Relaxed structures: Pnma GdScO3(001) on I-42d CuInSe2(110)

2 cells of GdScO3(001) on 2 of CuInSe2(110), with [010] along [1-10]; the film is strained by +3.5% and +1.2% in the plane and −1.4% along its normal. The learned potential PET-MAD placed the film on the substrate, for up to three pairs of terminations. DFT then relaxed up to 6 Å on each side of the interface, with the rest of the substrate held and the rest of the film rigid, and the same atoms of each slab alone.

The interface (22 Cu, 28 Gd, 22 In, 84 O, 28 Sc and 44 Se atoms), relaxed in r2SCAN+rVV10:
228
Lattice="4.7131 6.689 0 -9.4933 6.689 0 0 0 53.76" pbc="T T F"
Se -6.941 7.616 6.831
Se 0.162 7.616 6.831
Se -2.388 4.078 6.998
Se -4.778 10.767 6.998
In -9.012 6.515 7.703
In -1.908 6.515 7.703
Cu -6.826 9.763 7.72
Cu 0.277 9.763 7.72
Cu -6.184 6.815 8.94
Cu 0.919 6.815 8.94
Se -5.91 4.343 9.044
Se 1.193 4.343 9.044
In -1.187 3.265 9.145
In -3.577 9.954 9.145
Se -3.761 7.378 9.276
Se 3.342 7.378 9.276
Se -7.209 7.451 11.044
Se -0.106 7.451 11.044
In -4.744 3.377 11.167
In 2.359 3.377 11.167
Cu -2.399 6.683 11.151
Cu 4.705 6.683 11.151
Se -2.302 4.273 11.302
Se -4.692 10.962 11.302
Se -1.115 0.937 13.092
Se -3.506 7.626 13.092
Cu -1.195 3.345 13.216
In -5.942 6.689 13.216
In 1.161 6.689 13.216
Cu -3.585 10.034 13.216
Se 1.099 4.08 13.339
Se -1.291 10.769 13.339
Se -2.453 4.08 15.138
Se -4.843 10.769 15.138
In 0 0 15.261
Cu -4.747 3.344 15.261
Cu 2.357 3.344 15.261
In -2.39 6.689 15.261
Se -7.057 7.626 15.385
Se 0.046 7.626 15.385
Se -5.862 4.282 17.183
Se 1.241 4.282 17.183
In -1.195 3.345 17.307
Cu -5.942 6.689 17.307
Cu 1.161 6.689 17.307
In -3.585 10.034 17.307
Se -3.648 7.424 17.431
Se 3.455 7.424 17.431
Se -7.199 7.424 19.229
Se -0.096 7.424 19.229
Cu 0 0 19.353
In -4.747 3.344 19.353
In 2.357 3.344 19.353
Cu -2.39 6.689 19.353
Se -2.31 4.282 19.476
Se -4.701 10.971 19.476
Se -1.115 0.937 21.275
Se -3.506 7.626 21.275
Cu -1.195 3.345 21.398
In -5.942 6.689 21.398
In 1.161 6.689 21.398
Cu -3.585 10.034 21.398
Se 1.099 4.08 21.522
Se -1.291 10.769 21.522
Se -2.502 4.094 23.261
Se -4.837 10.757 23.308
Cu 2.363 3.383 23.445
Cu -0.057 9.99 23.436
In -2.38 6.705 23.454
Se -7.073 7.668 23.538
In -4.78 13.361 23.45
Se 0.067 7.608 23.59
In -1.122 3.265 25.281
Se -5.88 4.356 25.291
Se 1.227 4.361 25.334
Cu -5.89 6.757 25.395
In -3.549 9.998 25.444
Cu 1.161 6.777 25.582
Se -3.602 7.412 25.651
Se 3.495 7.395 25.652
In -4.632 3.437 27.349
In -7.229 9.798 27.337
Se -2.133 4.244 27.459
Se -6.984 7.244 27.476
Se -4.846 10.94 27.518
Cu -9.361 6.727 27.556
Cu -2.294 6.699 27.563
Se -0.009 7.556 27.554
O 1.598 3.474 29.293
O -5.095 4.052 29.297
O -0.502 0.615 29.367
O -3.122 6.973 29.367
Gd -1.246 8.28 30.093
O -2.993 9.7 30.107
Gd -5.884 11.792 30.105
Gd -3.07 4.888 30.207
O 1.702 6.261 30.157
Gd -7.996 7.952 30.185
Sc -6.759 4.811 30.285
Sc 0.312 4.773 30.285
Sc 2.591 8.148 30.281
Sc -4.459 8.214 30.279
O -1.295 3.399 30.715
O -5.998 6.779 30.745
O -1.052 6.239 31.114
O -3.891 12.287 31.111
O 0.754 8.755 31.19
O -5.655 9.746 31.182
O 3.201 7.428 32.041
O -3.563 7.903 32.033
O 1.114 4.496 32.053
O -1.522 10.819 32.051
O 1.155 1.704 32.277
O -3.594 5.053 32.284
Gd 1.079 6.745 32.68
Gd -3.652 10.124 32.681
Sc -4.527 3.199 32.891
Sc -9.288 6.561 32.923
Sc -2.183 6.569 32.926
Sc -6.92 9.894 32.885
Gd -0.683 3.003 32.988
Gd -5.433 6.347 32.993
O -0.763 8.043 33.478
O -5.503 11.417 33.469
O -2.805 2.683 33.923
O -1.107 5.11 33.931
O -7.554 6.019 33.922
O -5.855 8.454 33.929
O -0.394 0.965 34.545
O 1.304 3.431 34.53
O -5.141 4.309 34.545
O -3.442 6.776 34.53
O 1.647 6.371 34.888
O -3.1 9.716 34.888
Gd -3.09 4.692 35.44
Gd -7.837 8.036 35.44
Sc -2.182 1.552 35.557
Sc -6.929 4.897 35.557
Sc 0.173 4.895 35.557
Sc -4.574 8.24 35.557
Gd 3.436 5.099 35.675
Gd -1.311 8.444 35.675
O -1.299 3.417 36.226
O -6.046 6.761 36.226
O -0.957 6.359 36.586
O 0.741 8.826 36.569
O -5.703 9.703 36.586
O -4.006 12.171 36.569
O 1.414 4.685 37.216
O 3.113 7.154 37.231
O -3.333 8.029 37.216
O -1.633 10.499 37.231
O 1.073 1.744 37.575
O -3.673 5.089 37.575
Gd 1.063 6.772 38.128
Gd -3.684 10.116 38.128
Sc -4.557 3.225 38.243
Sc -9.304 6.569 38.243
Sc -2.201 6.567 38.244
Sc -6.947 9.912 38.244
Gd -0.716 3.019 38.359
Gd -5.463 6.364 38.359
O -0.728 8.044 38.913
O -5.475 11.388 38.913
O -2.768 2.637 39.256
O -1.07 5.104 39.272
O -7.515 5.982 39.256
O -5.817 8.448 39.272
O -0.394 0.965 39.919
O 1.304 3.431 39.904
O -5.141 4.309 39.919
O -3.442 6.776 39.904
O 1.647 6.371 40.261
O -3.1 9.716 40.261
Gd -3.09 4.692 40.813
Gd -7.837 8.036 40.813
Sc -2.182 1.552 40.931
Sc -6.929 4.897 40.931
Sc 0.173 4.895 40.93
Sc -4.574 8.24 40.93
Gd 3.436 5.099 41.048
Gd -1.311 8.444 41.048
O -1.299 3.417 41.6
O -6.046 6.761 41.6
O 0.741 8.826 41.943
O -4.006 12.171 41.943
O -0.957 6.359 41.96
O -5.703 9.703 41.96
O 1.457 4.746 42.559
O 3.093 7.095 42.57
O -3.289 8.09 42.559
O -1.653 10.439 42.57
O 1.069 1.759 42.9
O -3.678 5.104 42.9
Gd 1.036 6.786 43.462
Gd -3.711 10.131 43.462
Sc -4.597 3.264 43.578
Sc -9.344 6.609 43.578
Sc -2.258 6.582 43.578
Sc -7.004 9.926 43.578
Gd -0.715 3.003 43.777
Gd -5.462 6.347 43.777
O -0.74 8.035 44.24
O -5.487 11.38 44.24
O -2.834 2.62 44.504
O -1.08 5.125 44.511
O -7.58 5.965 44.504
O -5.827 8.47 44.511
O -0.485 1.074 45.197
O 1.184 3.451 45.194
O -5.231 4.418 45.197
O -3.563 6.795 45.194
O 1.641 6.353 45.877
O -3.106 9.697 45.877
Gd -3.13 4.72 46.146
Gd -7.876 8.065 46.146
Sc -2.361 1.73 46.228
Sc -0.063 4.991 46.223
Sc -7.108 5.075 46.228
Sc -4.809 8.336 46.223
Gd -1.199 8.357 46.304
Gd -5.946 11.702 46.304
O -1.324 3.438 46.69
O -6.071 6.782 46.69
O -1.413 6.288 46.976
O 0.677 9.252 46.976
O -6.159 9.632 46.976
O -4.07 12.597 46.976

The strained slab of Pnma GdScO3(001) alone (28 Gd, 84 O and 28 Sc atoms), relaxed in r2SCAN+rVV10:
140
Lattice="4.7131 6.689 0 -9.4933 6.689 0 0 0 30.72" pbc="T T F"
O -0.324 0.498 6.583
O 1.793 3.514 6.576
O -5.125 3.9 6.579
O -3.026 6.876 6.579
O -3.19 9.771 6.876
Gd -5.838 11.637 7.148
O 1.822 6.245 7.225
Gd -3.196 4.767 7.25
Gd -7.908 8.1 7.286
Sc -1.953 1.38 7.429
Sc 0.414 4.75 7.425
Sc -4.355 8.138 7.365
Sc -2.046 11.419 7.37
Gd -1.313 8.453 7.479
O -1.267 3.415 7.634
O -6.018 6.759 7.708
O -0.859 6.316 8.345
O 0.852 8.742 8.344
O -5.619 9.661 8.373
O -3.905 12.086 8.376
O -3.31 8.006 9.06
O -1.567 10.469 9.061
O 1.128 4.494 9.225
O 3.238 7.485 9.232
O -3.64 5.083 9.344
O 1.176 1.692 9.374
Gd 1.099 6.753 9.794
Gd -3.701 10.13 9.841
Sc -4.488 3.167 10.024
Sc -9.277 6.536 10.012
Sc -2.123 6.529 10.02
Sc -6.909 9.908 10.011
Gd -0.656 2.984 10.134
Gd -5.426 6.35 10.147
O -0.711 8.023 10.642
O -5.537 11.424 10.63
O -7.51 5.995 11.022
O -5.81 8.429 11.029
O -2.777 2.708 11.062
O -1.123 5.073 11.069
O -0.386 0.96 11.672
O 1.312 3.426 11.657
O -5.133 4.305 11.672
O -3.435 6.771 11.657
O 1.655 6.367 12.015
O -3.092 9.711 12.015
Gd -3.082 4.687 12.566
Gd -7.829 8.031 12.566
Sc -2.175 1.548 12.684
Sc -6.921 4.892 12.684
Sc 0.181 4.891 12.684
Sc -4.566 8.235 12.684
Gd 3.444 5.095 12.802
Gd -1.303 8.439 12.802
O -1.291 3.412 13.353
O -6.038 6.756 13.353
O -0.949 6.354 13.713
O 0.749 8.822 13.696
O -5.695 9.698 13.713
O -3.998 12.166 13.696
O 1.422 4.68 14.343
O -3.325 8.025 14.343
O 3.121 7.149 14.358
O -1.625 10.494 14.358
O 1.081 1.74 14.702
O -3.665 5.084 14.702
Gd 1.071 6.767 15.255
Gd -3.676 10.112 15.255
Sc -4.549 3.22 15.37
Sc -9.296 6.564 15.37
Sc -2.193 6.562 15.371
Sc -6.94 9.907 15.371
Gd -0.708 3.015 15.486
Gd -5.455 6.359 15.486
O -0.72 8.039 16.04
O -5.467 11.384 16.04
O -2.761 2.633 16.383
O -1.062 5.099 16.399
O -7.507 5.977 16.383
O -5.809 8.444 16.399
O -0.386 0.96 17.046
O 1.312 3.426 17.031
O -5.133 4.305 17.046
O -3.435 6.771 17.031
O 1.655 6.367 17.388
O -3.092 9.711 17.388
Gd -3.082 4.687 17.94
Gd -7.829 8.031 17.94
Sc -2.175 1.548 18.058
Sc -6.921 4.892 18.058
Sc 0.181 4.891 18.057
Sc -4.566 8.235 18.057
Gd 3.444 5.095 18.175
Gd -1.303 8.439 18.175
O -1.291 3.412 18.727
O -6.038 6.756 18.727
O -0.949 6.354 19.087
O 0.749 8.822 19.07
O -5.695 9.698 19.087
O -3.998 12.166 19.07
O 1.465 4.741 19.686
O 3.101 7.09 19.697
O -3.281 8.086 19.686
O -1.645 10.435 19.697
O 1.077 1.755 20.027
O -3.67 5.099 20.027
Gd 1.044 6.782 20.589
Gd -3.703 10.126 20.589
Sc -4.589 3.26 20.705
Sc -9.336 6.604 20.705
Sc -2.25 6.577 20.704
Sc -6.997 9.922 20.704
Gd -0.707 2.998 20.904
Gd -5.454 6.343 20.904
O -0.733 8.031 21.367
O -5.479 11.376 21.367
O -2.826 2.616 21.631
O -1.072 5.121 21.638
O -7.572 5.96 21.631
O -5.819 8.465 21.638
O -0.477 1.069 22.324
O 1.192 3.446 22.32
O -5.223 4.414 22.324
O -3.555 6.791 22.32
O 1.649 6.348 23.004
O -3.098 9.693 23.004
Gd -3.122 4.716 23.273
Sc -0.055 4.987 23.35
Gd -7.869 8.06 23.273
Sc -4.801 8.331 23.35
Sc -2.353 1.726 23.355
Sc -7.1 5.07 23.355
Gd -1.191 8.353 23.431
Gd -5.938 11.697 23.431
O -1.316 3.433 23.817
O -6.063 6.777 23.817
O -1.405 6.283 24.103
O 0.685 9.247 24.103
O -6.152 9.627 24.103
O -4.062 12.592 24.103
